Relaxed crystal structures

Sc31GaO32(O2)16 (Cm), relaxed in r2SCAN:
{"group": "Cm", "cell": {"a": 16.545, "b": 13.438, "c": 11.497, "beta": 127.95}, "sites": [["Sc", "2a", 0, 0, 0], ["Sc", "2a", 0.0002, 0, 0.5004], ["Sc", "2a", 0.1786, 0, 0.4535], ["Sc", "2a", 0.1793, 0, 0.9541], ["Sc", "2a", 0.5006, 0, 0.0003], ["Sc", "2a", 0.6774, 0, 0.4515], ["Sc", "2a", 0.6785, 0, 0.9526], ["Sc", "4b", 0.0003, 0.2497, 0.0001], ["Sc", "4b", 0.0009, 0.2521, 0.5013], ["Sc", "4b", 0.1788, 0.25, 0.4533], ["Sc", "4b", 0.1791, 0.2499, 0.9539], ["Sc", "4b", 0.2485, 0.3754, 0.749], ["Sc", "4b", 0.2506, 0.125, 0.7507], ["Sc", "4b", 0.2505, 0.3747, 0.2502], ["Sc", "4b", 0.2519, 0.1236, 0.2523], ["Sc", "4b", 0.4292, 0.1246, 0.7032], ["Sc", "4b", 0.4287, 0.3747, 0.2034], ["Sc", "4b", 0.4286, 0.3751, 0.7034], ["Sc", "4b", 0.4301, 0.1239, 0.2043], ["Ga", "2a", 0.5001, 0, 0.4988], ["O", "2a", 0.0178, 0, 0.3321], ["O", "2a", 0.0186, 0, 0.8327], ["O", "2a", 0.1611, 0, 0.1216], ["O", "2a", 0.1608, 0, 0.6213], ["O", "2a", 0.2902, 0, 0.905], ["O", "2a", 0.2906, 0, 0.4062], ["O", "2a", 0.3894, 0, 0.0487], ["O", "2a", 0.3913, 0, 0.5472], ["O", "2a", 0.5182, 0, 0.833], ["O", "2a", 0.519, 0, 0.3314], ["O", "2a", 0.6538, 0, 0.6156], ["O", "2a", 0.6611, 0, 0.1215], ["O", "2a", 0.7894, 0, 0.9036], ["O", "2a", 0.7902, 0, 0.4046], ["O", "2a", 0.8885, 0, 0.0476], ["O", "2a", 0.8891, 0, 0.5489], ["O", "4b", 0.0184, 0.2501, 0.8321], ["O", "4b", 0.0179, 0.2509, 0.3327], ["O", "4b", 0.04, 0.1249, 0.1551], ["O", "4b", 0.0404, 0.1255, 0.6554], ["O", "4b", 0.0404, 0.3746, 0.1545], ["O", "4b", 0.0396, 0.3782, 0.6537], ["O", "4b", 0.1384, 0.3755, 0.798], ["O", "4b", 0.1391, 0.1249, 0.299], ["O", "4b", 0.1394, 0.1249, 0.7996], ["O", "4b", 0.1394, 0.3745, 0.2986], ["O", "4b", 0.1612, 0.2492, 0.1216], ["O", "4b", 0.1607, 0.2499, 0.6212], ["O", "4b", 0.2675, 0.3759, 0.5822], ["O", "4b", 0.2683, 0.375, 0.0822], ["O", "4b", 0.2686, 0.1249, 0.5825], ["O", "4b", 0.2699, 0.1251, 0.0849], ["O", "4b", 0.2899, 0.2503, 0.9047], ["O", "4b", 0.2908, 0.2492, 0.4048], ["O", "4b", 0.3891, 0.2501, 0.0486], ["O", "4b", 0.3894, 0.2499, 0.5494], ["O", "4b", 0.4102, 0.3751, 0.8706], ["O", "4b", 0.4109, 0.1251, 0.8713], ["O", "4b", 0.4111, 0.374, 0.3717], ["O", "4b", 0.4148, 0.118, 0.3768]]}

Sc31AsO64 (Cm), relaxed in r2SCAN:
{"group": "Cm", "cell": {"a": 16.614, "b": 13.458, "c": 11.513, "beta": 127.82}, "sites": [["Sc", "2a", 0, 0, 0], ["Sc", "2a", 0.0008, 0, 0.5029], ["Sc", "2a", 0.1778, 0, 0.9539], ["Sc", "2a", 0.1802, 0, 0.456], ["Sc", "2a", 0.4939, 0, 0.9958], ["Sc", "2a", 0.4998, 0, 0.5025], ["Sc", "2a", 0.6771, 0, 0.455], ["Sc", "4b", 0.1756, 0.2503, 0.9503], ["Sc", "4b", 0.1782, 0.2501, 0.4543], ["Sc", "4b", 0.2487, 0.1261, 0.7509], ["Sc", "4b", 0.249, 0.375, 0.7512], ["Sc", "4b", 0.2498, 0.1253, 0.2499], ["Sc", "4b", 0.2507, 0.3748, 0.2563], ["Sc", "4b", 0.4264, 0.1247, 0.704], ["Sc", "4b", 0.4275, 0.1253, 0.2038], ["Sc", "4b", 0.4275, 0.3749, 0.7044], ["Sc", "4b", 0.4325, 0.3761, 0.2078], ["Sc", "4b", 0.4996, 0.2502, 0.0014], ["Sc", "4b", 0.4996, 0.2496, 0.5011], ["As", "2a", 0.6911, 0, 0.9785], ["O", "2a", 0.0173, 0, 0.8323], ["O", "2a", 0.02, 0, 0.3355], ["O", "2a", 0.1601, 0, 0.1208], ["O", "2a", 0.1603, 0, 0.623], ["O", "2a", 0.2891, 0, 0.4024], ["O", "2a", 0.2889, 0, 0.9052], ["O", "2a", 0.387, 0, 0.0496], ["O", "2a", 0.3877, 0, 0.5458], ["O", "2a", 0.4969, 0, 0.8222], ["O", "2a", 0.5172, 0, 0.3337], ["O", "2a", 0.6589, 0, 0.1198], ["O", "2a", 0.6598, 0, 0.6232], ["O", "2a", 0.7892, 0, 0.4066], ["O", "2a", 0.7919, 0, 0.9092], ["O", "2a", 0.8884, 0, 0.5495], ["O", "2a", 0.8916, 0, 0.0506], ["O", "4b", 0.0173, 0.2494, 0.8338], ["O", "4b", 0.0181, 0.2498, 0.3332], ["O", "4b", 0.0378, 0.373, 0.6533], ["O", "4b", 0.0393, 0.1253, 0.6561], ["O", "4b", 0.0389, 0.3752, 0.1551], ["O", "4b", 0.0409, 0.125, 0.1561], ["O", "4b", 0.1378, 0.1252, 0.7997], ["O", "4b", 0.1378, 0.3618, 0.7907], ["O", "4b", 0.1376, 0.3759, 0.2987], ["O", "4b", 0.1394, 0.1255, 0.2996], ["O", "4b", 0.1603, 0.2489, 0.6198], ["O", "4b", 0.1622, 0.2532, 0.122], ["O", "4b", 0.2672, 0.1245, 0.5826], ["O", "4b", 0.2668, 0.1256, 0.0818], ["O", "4b", 0.2671, 0.3755, 0.5828], ["O", "4b", 0.2701, 0.3867, 0.0869], ["O", "4b", 0.2891, 0.2506, 0.4055], ["O", "4b", 0.2889, 0.2525, 0.909], ["O", "4b", 0.3877, 0.2513, 0.5487], ["O", "4b", 0.3877, 0.2521, 0.0521], ["O", "4b", 0.4071, 0.1303, 0.8735], ["O", "4b", 0.4092, 0.1257, 0.37], ["O", "4b", 0.4102, 0.375, 0.8722], ["O", "4b", 0.4105, 0.375, 0.3721]]}

TlSc31O32(O2)16 (Cm), relaxed in r2SCAN:
{"group": "Cm", "cell": {"a": 16.61, "b": 13.493, "c": 11.53, "beta": 127.95}, "sites": [["Tl", "2a", 0, 0, 0], ["Sc", "2a", 0.0014, 0, 0.505], ["Sc", "2a", 0.3235, 0, 0.0522], ["Sc", "2a", 0.3235, 0, 0.5529], ["Sc", "2a", 0.5014, 0, 0.0053], ["Sc", "2a", 0.5014, 0, 0.5052], ["Sc", "2a", 0.821, 0, 0.0534], ["Sc", "2a", 0.8229, 0, 0.5514], ["Sc", "4b", 0.0011, 0.2503, 0.5046], ["Sc", "4b", 0.0017, 0.2518, 0.0064], ["Sc", "4b", 0.0729, 0.3752, 0.3021], ["Sc", "4b", 0.0729, 0.3749, 0.8022], ["Sc", "4b", 0.074, 0.1259, 0.3051], ["Sc", "4b", 0.0744, 0.1261, 0.8005], ["Sc", "4b", 0.2497, 0.3743, 0.7539], ["Sc", "4b", 0.2512, 0.3747, 0.2553], ["Sc", "4b", 0.2522, 0.1251, 0.7555], ["Sc", "4b", 0.2529, 0.1256, 0.2567], ["Sc", "4b", 0.3232, 0.2502, 0.0523], ["Sc", "4b", 0.323, 0.2497, 0.5519], ["O", "2a", 0.1134, 0, 0.458], ["O", "2a", 0.117, 0, 0.9539], ["O", "2a", 0.2122, 0, 0.6019], ["O", "2a", 0.2131, 0, 0.1006], ["O", "2a", 0.3412, 0, 0.3846], ["O", "2a", 0.3414, 0, 0.8844], ["O", "2a", 0.4834, 0, 0.173], ["O", "2a", 0.4839, 0, 0.6735], ["O", "2a", 0.6127, 0, 0.4559], ["O", "2a", 0.6128, 0, 0.957], ["O", "2a", 0.7112, 0, 0.1013], ["O", "2a", 0.7116, 0, 0.5993], ["O", "2a", 0.8322, 0, 0.8783], ["O", "2a", 0.8408, 0, 0.3843], ["O", "2a", 0.9823, 0, 0.1798], ["O", "2a", 0.984, 0, 0.6734], ["O", "4b", 0.0914, 0.1252, 0.6338], ["O", "4b", 0.0905, 0.3752, 0.6337], ["O", "4b", 0.0907, 0.3756, 0.1343], ["O", "4b", 0.0954, 0.132, 0.141], ["O", "4b", 0.1127, 0.2502, 0.4568], ["O", "4b", 0.1132, 0.2498, 0.9573], ["O", "4b", 0.2115, 0.2497, 0.6004], ["O", "4b", 0.2125, 0.2505, 0.1004], ["O", "4b", 0.2327, 0.3743, 0.9233], ["O", "4b", 0.2333, 0.3749, 0.4224], ["O", "4b", 0.2348, 0.1247, 0.4256], ["O", "4b", 0.2346, 0.1255, 0.9229], ["O", "4b", 0.3409, 0.2501, 0.3844], ["O", "4b", 0.341, 0.2506, 0.8843], ["O", "4b", 0.3617, 0.3737, 0.7047], ["O", "4b", 0.3631, 0.125, 0.2068], ["O", "4b", 0.3633, 0.1252, 0.7073], ["O", "4b", 0.3626, 0.3746, 0.2078], ["O", "4b", 0.4614, 0.3747, 0.3514], ["O", "4b", 0.4618, 0.1249, 0.3508], ["O", "4b", 0.462, 0.1247, 0.8511], ["O", "4b", 0.4617, 0.368, 0.8444], ["O", "4b", 0.4833, 0.2495, 0.1738], ["O", "4b", 0.4838, 0.2495, 0.6719]]}

Sc31SbO32(O2)16 (Cm), relaxed in r2SCAN:
{"group": "Cm", "cell": {"a": 16.628, "b": 13.504, "c": 11.531, "beta": 127.94}, "sites": [["Sc", "2a", 0, 0, 0], ["Sc", "2a", 0.0004, 0, 0.5015], ["Sc", "2a", 0.178, 0, 0.9535], ["Sc", "2a", 0.1787, 0, 0.4539], ["Sc", "2a", 0.4951, 0, 0.9989], ["Sc", "2a", 0.5002, 0, 0.5008], ["Sc", "2a", 0.6781, 0, 0.4539], ["Sc", "4b", 0.0001, 0.25, 0.0009], ["Sc", "4b", 0.1779, 0.2477, 0.9533], ["Sc", "4b", 0.178, 0.2497, 0.4526], ["Sc", "4b", 0.2491, 0.1255, 0.75], ["Sc", "4b", 0.2499, 0.1247, 0.2503], ["Sc", "4b", 0.251, 0.3739, 0.2546], ["Sc", "4b", 0.251, 0.3737, 0.749], ["Sc", "4b", 0.4257, 0.1256, 0.7025], ["Sc", "4b", 0.428, 0.1252, 0.2036], ["Sc", "4b", 0.4288, 0.3748, 0.704], ["Sc", "4b", 0.4309, 0.3744, 0.2062], ["Sc", "4b", 0.5, 0.2498, 0.5006], ["Sb", "2a", 0.6797, 0, 0.9545], ["O", "2a", 0.0182, 0, 0.333], ["O", "2a", 0.0178, 0, 0.8323], ["O", "2a", 0.16, 0, 0.1209], ["O", "2a", 0.1605, 0, 0.6216], ["O", "2a", 0.2893, 0, 0.905], ["O", "2a", 0.2898, 0, 0.4036], ["O", "2a", 0.3875, 0, 0.0495], ["O", "2a", 0.3887, 0, 0.5471], ["O", "2a", 0.502, 0, 0.8252], ["O", "2a", 0.5178, 0, 0.3331], ["O", "2a", 0.6591, 0, 0.1239], ["O", "2a", 0.6607, 0, 0.6227], ["O", "2a", 0.79, 0, 0.4059], ["O", "2a", 0.7953, 0, 0.901], ["O", "2a", 0.8889, 0, 0.5497], ["O", "2a", 0.8905, 0, 0.0493], ["O", "4b", 0.0177, 0.2502, 0.3323], ["O", "4b", 0.0179, 0.2506, 0.8331], ["O", "4b", 0.0385, 0.3732, 0.653], ["O", "4b", 0.0393, 0.3749, 0.1555], ["O", "4b", 0.0402, 0.125, 0.1554], ["O", "4b", 0.04, 0.1252, 0.6557], ["O", "4b", 0.1381, 0.3752, 0.2992], ["O", "4b", 0.1386, 0.1243, 0.7994], ["O", "4b", 0.1389, 0.1249, 0.2992], ["O", "4b", 0.1391, 0.3593, 0.7895], ["O", "4b", 0.1607, 0.2485, 0.6183], ["O", "4b", 0.1609, 0.2502, 0.1223], ["O", "4b", 0.2674, 0.1243, 0.0824], ["O", "4b", 0.2673, 0.1244, 0.5816], ["O", "4b", 0.268, 0.375, 0.5819], ["O", "4b", 0.2709, 0.3735, 0.0881], ["O", "4b", 0.2896, 0.25, 0.405], ["O", "4b", 0.2898, 0.251, 0.9071], ["O", "4b", 0.3882, 0.2506, 0.5487], ["O", "4b", 0.3889, 0.2502, 0.0501], ["O", "4b", 0.408, 0.1284, 0.872], ["O", "4b", 0.41, 0.1252, 0.3703], ["O", "4b", 0.4117, 0.374, 0.8716], ["O", "4b", 0.4115, 0.3751, 0.3734]]}

Sc31InO32(O2)16 (Cm), relaxed in r2SCAN:
{"group": "Cm", "cell": {"a": 16.585, "b": 13.477, "c": 11.512, "beta": 127.92}, "sites": [["Sc", "2a", 0, 0, 0], ["Sc", "2a", 0.0002, 0, 0.4998], ["Sc", "2a", 0.1783, 0, 0.4529], ["Sc", "2a", 0.1782, 0, 0.9528], ["Sc", "2a", 0.4991, 0, 0.5007], ["Sc", "2a", 0.4998, 0, 0.9994], ["Sc", "2a", 0.6782, 0, 0.9527], ["Sc", "4b", 0.1785, 0.2492, 0.4535], ["Sc", "4b", 0.1781, 0.2498, 0.9526], ["Sc", "4b", 0.2498, 0.125, 0.2499], ["Sc", "4b", 0.2498, 0.1249, 0.7499], ["Sc", "4b", 0.2501, 0.3748, 0.7511], ["Sc", "4b", 0.2506, 0.3743, 0.2488], ["Sc", "4b", 0.4276, 0.1252, 0.2024], ["Sc", "4b", 0.4282, 0.1252, 0.7029], ["Sc", "4b", 0.4287, 0.3749, 0.203], ["Sc", "4b", 0.4287, 0.3748, 0.7033], ["Sc", "4b", 0.5, 0.2499, 0.4999], ["Sc", "4b", 0.4998, 0.2501, 0.9996], ["In", "2a", 0.6778, 0, 0.449], ["O", "2a", 0.0181, 0, 0.3319], ["O", "2a", 0.0179, 0, 0.832], ["O", "2a", 0.1605, 0, 0.1209], ["O", "2a", 0.1604, 0, 0.6207], ["O", "2a", 0.2896, 0, 0.4045], ["O", "2a", 0.2895, 0, 0.9039], ["O", "2a", 0.3884, 0, 0.0476], ["O", "2a", 0.3883, 0, 0.5487], ["O", "2a", 0.514, 0, 0.3291], ["O", "2a", 0.5177, 0, 0.8319], ["O", "2a", 0.6596, 0, 0.6239], ["O", "2a", 0.6607, 0, 0.1209], ["O", "2a", 0.7899, 0, 0.9051], ["O", "2a", 0.7914, 0, 0.4031], ["O", "2a", 0.8888, 0, 0.0489], ["O", "2a", 0.8893, 0, 0.5482], ["O", "4b", 0.0179, 0.2503, 0.3319], ["O", "4b", 0.0177, 0.25, 0.832], ["O", "4b", 0.0391, 0.3745, 0.1533], ["O", "4b", 0.0395, 0.3747, 0.655], ["O", "4b", 0.0399, 0.1251, 0.1546], ["O", "4b", 0.0398, 0.125, 0.6543], ["O", "4b", 0.1383, 0.3748, 0.7988], ["O", "4b", 0.1387, 0.1249, 0.2985], ["O", "4b", 0.1385, 0.125, 0.7983], ["O", "4b", 0.1386, 0.3725, 0.2956], ["O", "4b", 0.1604, 0.2499, 0.6211], ["O", "4b", 0.1605, 0.2498, 0.1203], ["O", "4b", 0.2676, 0.1249, 0.0816], ["O", "4b", 0.2677, 0.1248, 0.5819], ["O", "4b", 0.268, 0.3748, 0.0816], ["O", "4b", 0.2696, 0.3725, 0.5844], ["O", "4b", 0.2898, 0.25, 0.4045], ["O", "4b", 0.2896, 0.2499, 0.9044], ["O", "4b", 0.3884, 0.2501, 0.0482], ["O", "4b", 0.3888, 0.2498, 0.5482], ["O", "4b", 0.41, 0.1253, 0.3709], ["O", "4b", 0.4102, 0.1251, 0.8705], ["O", "4b", 0.4109, 0.3748, 0.3706], ["O", "4b", 0.4108, 0.3751, 0.8717]]}

Sc31AlO32(O2)16 (Cm), relaxed in r2SCAN:
{"group": "Cm", "cell": {"a": 16.528, "b": 13.425, "c": 11.485, "beta": 127.94}, "sites": [["Sc", "2a", 0, 0, 0], ["Sc", "2a", 0.0002, 0, 0.5005], ["Sc", "2a", 0.1787, 0, 0.4535], ["Sc", "2a", 0.1794, 0, 0.9544], ["Sc", "2a", 0.5006, 0, 0.0003], ["Sc", "2a", 0.6768, 0, 0.4519], ["Sc", "2a", 0.6783, 0, 0.9523], ["Sc", "4b", 0.0002, 0.2497, 0.9999], ["Sc", "4b", 0.0009, 0.253, 0.5015], ["Sc", "4b", 0.1788, 0.25, 0.4533], ["Sc", "4b", 0.179, 0.25, 0.9537], ["Sc", "4b", 0.2478, 0.3758, 0.7482], ["Sc", "4b", 0.2504, 0.3747, 0.2502], ["Sc", "4b", 0.2508, 0.1251, 0.7508], ["Sc", "4b", 0.2527, 0.1232, 0.2531], ["Sc", "4b", 0.4285, 0.3746, 0.2033], ["Sc", "4b", 0.4285, 0.3751, 0.7033], ["Sc", "4b", 0.4304, 0.1235, 0.2053], ["Sc", "4b", 0.4296, 0.1242, 0.7026], ["Al", "2a", 0.4996, 0, 0.496], ["O", "2a", 0.0177, 0, 0.3321], ["O", "2a", 0.0187, 0, 0.8328], ["O", "2a", 0.1612, 0, 0.1218], ["O", "2a", 0.1609, 0, 0.6214], ["O", "2a", 0.2904, 0, 0.9055], ["O", "2a", 0.291, 0, 0.4064], ["O", "2a", 0.3897, 0, 0.0492], ["O", "2a", 0.3929, 0, 0.546], ["O", "2a", 0.5183, 0, 0.8331], ["O", "2a", 0.5188, 0, 0.3343], ["O", "2a", 0.6503, 0, 0.6126], ["O", "2a", 0.661, 0, 0.1215], ["O", "2a", 0.7893, 0, 0.9032], ["O", "2a", 0.7901, 0, 0.4047], ["O", "2a", 0.8884, 0, 0.0473], ["O", "2a", 0.8891, 0, 0.549], ["O", "4b", 0.0185, 0.2503, 0.8317], ["O", "4b", 0.0177, 0.2512, 0.3328], ["O", "4b", 0.0392, 0.3809, 0.651], ["O", "4b", 0.04, 0.1249, 0.1551], ["O", "4b", 0.0405, 0.1257, 0.6554], ["O", "4b", 0.0403, 0.3747, 0.1548], ["O", "4b", 0.1377, 0.3763, 0.7967], ["O", "4b", 0.1392, 0.1248, 0.2991], ["O", "4b", 0.1393, 0.3746, 0.299], ["O", "4b", 0.1395, 0.1248, 0.7998], ["O", "4b", 0.1612, 0.2491, 0.1217], ["O", "4b", 0.1606, 0.2498, 0.6211], ["O", "4b", 0.2672, 0.376, 0.5821], ["O", "4b", 0.2681, 0.375, 0.0819], ["O", "4b", 0.2689, 0.1247, 0.5825], ["O", "4b", 0.2704, 0.1252, 0.0858], ["O", "4b", 0.2898, 0.2505, 0.9045], ["O", "4b", 0.2911, 0.2488, 0.4046], ["O", "4b", 0.389, 0.2501, 0.0485], ["O", "4b", 0.3896, 0.2499, 0.5496], ["O", "4b", 0.4101, 0.3751, 0.8704], ["O", "4b", 0.411, 0.125, 0.8712], ["O", "4b", 0.411, 0.3737, 0.3717], ["O", "4b", 0.4169, 0.1144, 0.3796]]}

BiSc31O32(O2)16 (Cm), relaxed in r2SCAN:
{"group": "Cm", "cell": {"a": 16.628, "b": 13.529, "c": 11.545, "beta": 127.99}, "sites": [["Bi", "2a", 0, 0, 0], ["Sc", "2a", 0.0007, 0, 0.5061], ["Sc", "2a", 0.3218, 0, 0.0526], ["Sc", "2a", 0.3225, 0, 0.554], ["Sc", "2a", 0.5003, 0, 0.0063], ["Sc", "2a", 0.5002, 0, 0.5058], ["Sc", "2a", 0.819, 0, 0.0538], ["Sc", "2a", 0.8223, 0, 0.5521], ["Sc", "4b", 0.0001, 0.2506, 0.505], ["Sc", "4b", 0.0011, 0.2538, 0.0076], ["Sc", "4b", 0.0717, 0.3749, 0.8028], ["Sc", "4b", 0.0719, 0.3756, 0.3032], ["Sc", "4b", 0.0735, 0.1267, 0.3075], ["Sc", "4b", 0.0741, 0.1271, 0.8006], ["Sc", "4b", 0.2477, 0.374, 0.7544], ["Sc", "4b", 0.2504, 0.3749, 0.2563], ["Sc", "4b", 0.2518, 0.1253, 0.7569], ["Sc", "4b", 0.2529, 0.1266, 0.259], ["Sc", "4b", 0.3223, 0.2501, 0.5532], ["Sc", "4b", 0.3225, 0.2503, 0.0534], ["O", "2a", 0.1129, 0, 0.4592], ["O", "2a", 0.1196, 0, 0.9482], ["O", "2a", 0.2111, 0, 0.1006], ["O", "2a", 0.2116, 0, 0.6034], ["O", "2a", 0.3396, 0, 0.3846], ["O", "2a", 0.3401, 0, 0.8853], ["O", "2a", 0.4818, 0, 0.1737], ["O", "2a", 0.4828, 0, 0.674], ["O", "2a", 0.612, 0, 0.4567], ["O", "2a", 0.6119, 0, 0.9579], ["O", "2a", 0.7103, 0, 0.1022], ["O", "2a", 0.7111, 0, 0.6001], ["O", "2a", 0.8274, 0, 0.8783], ["O", "2a", 0.8401, 0, 0.3853], ["O", "2a", 0.982, 0, 0.1817], ["O", "2a", 0.9831, 0, 0.6748], ["O", "4b", 0.0895, 0.3756, 0.6341], ["O", "4b", 0.0899, 0.3767, 0.1356], ["O", "4b", 0.0907, 0.1253, 0.6344], ["O", "4b", 0.0954, 0.1347, 0.1448], ["O", "4b", 0.112, 0.2505, 0.4578], ["O", "4b", 0.1126, 0.2498, 0.959], ["O", "4b", 0.2106, 0.2498, 0.6016], ["O", "4b", 0.2119, 0.2509, 0.1018], ["O", "4b", 0.2311, 0.3732, 0.9242], ["O", "4b", 0.2324, 0.375, 0.4232], ["O", "4b", 0.2346, 0.1248, 0.4279], ["O", "4b", 0.2347, 0.1269, 0.9241], ["O", "4b", 0.3398, 0.2504, 0.3851], ["O", "4b", 0.3405, 0.2512, 0.8854], ["O", "4b", 0.361, 0.3735, 0.7056], ["O", "4b", 0.362, 0.1249, 0.2079], ["O", "4b", 0.3618, 0.3748, 0.2089], ["O", "4b", 0.3626, 0.1253, 0.7086], ["O", "4b", 0.4613, 0.124, 0.8523], ["O", "4b", 0.4606, 0.1246, 0.3519], ["O", "4b", 0.4605, 0.3747, 0.3527], ["O", "4b", 0.4618, 0.3601, 0.8426], ["O", "4b", 0.4823, 0.2487, 0.1753], ["O", "4b", 0.4831, 0.2484, 0.671]]}
